Relaxed crystal structures

PbHgO2 (Pnma), relaxed in r2SCAN+rVV10:
{"group": "Pnma", "cell": {"a": 6.665, "b": 3.702, "c": 11.888}, "sites": [["Pb", "4c", 0.07, 0.25, 0.1376], ["Hg", "4c", 0.4216, 0.25, 0.8961], ["O", "4c", 0.2014, 0.25, 0.6583], ["O", "4c", 0.1404, 0.25, 0.952]]}

PbSn(CN2)2 (Pmc21), relaxed in r2SCAN+rVV10:
{"group": "Pmc2_1", "cell": {"a": 3.793, "b": 11.727, "c": 5.457}, "sites": [["Sn", "2a", 0, 0.8841, 0.11], ["C", "2a", 0, 0.6525, 0.3606], ["N", "2a", 0, 0.3941, 0.0584], ["N", "2a", 0, 0.695, 0.1513], ["Pb", "2b", 0.5, 0.6144, 0.8795], ["C", "2b", 0.5, 0.8398, 0.5977], ["N", "2b", 0.5, 0.1337, 0.8822], ["N", "2b", 0.5, 0.8129, 0.8177]]}

PbCN2 (P21/m), relaxed in r2SCAN+rVV10:
{"group": "P2_1/m", "cell": {"a": 5.485, "b": 3.872, "c": 6.234, "beta": 101.27}, "sites": [["Pb", "2e", 0.1753, 0.25, 0.2662], ["C", "2e", 0.3469, 0.25, 0.8177], ["N", "2e", 0.534, 0.25, 0.7399], ["N", "2e", 0.1496, 0.25, 0.8859]]}

PbCN2 (C2/m), relaxed in r2SCAN+rVV10:
{"group": "C2/m", "cell": {"a": 25.289, "b": 3.844, "c": 5.533, "beta": 105.54}, "sites": [["Pb", "4i", 0.9403, 0, 0.2379], ["C", "4i", 0.8297, 0, 0.3798], ["N", "4i", 0.8117, 0, 0.5629], ["N", "4i", 0.8454, 0, 0.1862], ["Pb", "4i", 0.3082, 0, 0.8488], ["C", "4i", 0.4212, 0, 0.7269], ["N", "4i", 0.4393, 0, 0.5455], ["N", "4i", 0.4041, 0, 0.9185]]}

PbCN2 (C2/m), relaxed in r2SCAN+rVV10:
{"group": "C2/m", "cell": {"a": 12.778, "b": 3.826, "c": 5.572, "beta": 109.11}, "sites": [["Pb", "4i", 0.8821, 0, 0.2106], ["C", "4i", 0.3417, 0, 0.6898], ["N", "4i", 0.3745, 0, 0.5093], ["N", "4i", 0.3106, 0, 0.8801]]}

PbCN2 (C2/m), relaxed in r2SCAN:
{"group": "C2/m", "cell": {"a": 26.349, "b": 3.881, "c": 5.538, "beta": 106.53}, "sites": [["Pb", "4i", 0.9376, 0, 0.2441], ["C", "4i", 0.8298, 0, 0.3711], ["N", "4i", 0.8116, 0, 0.5499], ["N", "4i", 0.846, 0, 0.182], ["Pb", "4i", 0.3105, 0, 0.8389], ["C", "4i", 0.4204, 0, 0.7284], ["N", "4i", 0.4387, 0, 0.5513], ["N", "4i", 0.403, 0, 0.9157]]}

PbSn2As3 (C2/m), relaxed in r2SCAN+rVV10:
{"group": "C2/m", "cell": {"a": 16.38, "b": 4.122, "c": 10.114, "beta": 95.53}, "sites": [["Pb", "4i", 0.0759, 0, 0.0967], ["Sn", "4i", 0.7576, 0, 0.2788], ["Sn", "4i", 0.6247, 0, 0.4392], ["As", "4i", 0.6785, 0, 0.0399], ["As", "4i", 0.0308, 0, 0.3566], ["As", "4i", 0.3602, 0, 0.2982]]}

PbSn2As3 (C2/m), relaxed in r2SCAN+rVV10:
{"group": "C2/m", "cell": {"a": 16.33, "b": 4.187, "c": 10.167, "beta": 80.2}, "sites": [["Pb", "4i", 0.0143, 0, 0.1678], ["Sn", "4i", 0.7449, 0, 0.2241], ["Sn", "4i", 0.6555, 0, 0.4957], ["As", "4i", 0.6265, 0, 0.0765], ["As", "4i", 0.0656, 0, 0.4223], ["As", "4i", 0.3478, 0, 0.1696]]}

PbSn2P3 (C2/m), relaxed in r2SCAN+rVV10:
{"group": "C2/m", "cell": {"a": 16.152, "b": 4.023, "c": 10.101, "beta": 75.89}, "sites": [["Pb", "4i", 0.0128, 0, 0.1788], ["Sn", "4i", 0.7455, 0, 0.2138], ["Sn", "4i", 0.6484, 0, 0.4951], ["P", "4i", 0.6282, 0, 0.0838], ["P", "4i", 0.0616, 0, 0.4244], ["P", "4i", 0.3455, 0, 0.1398]]}
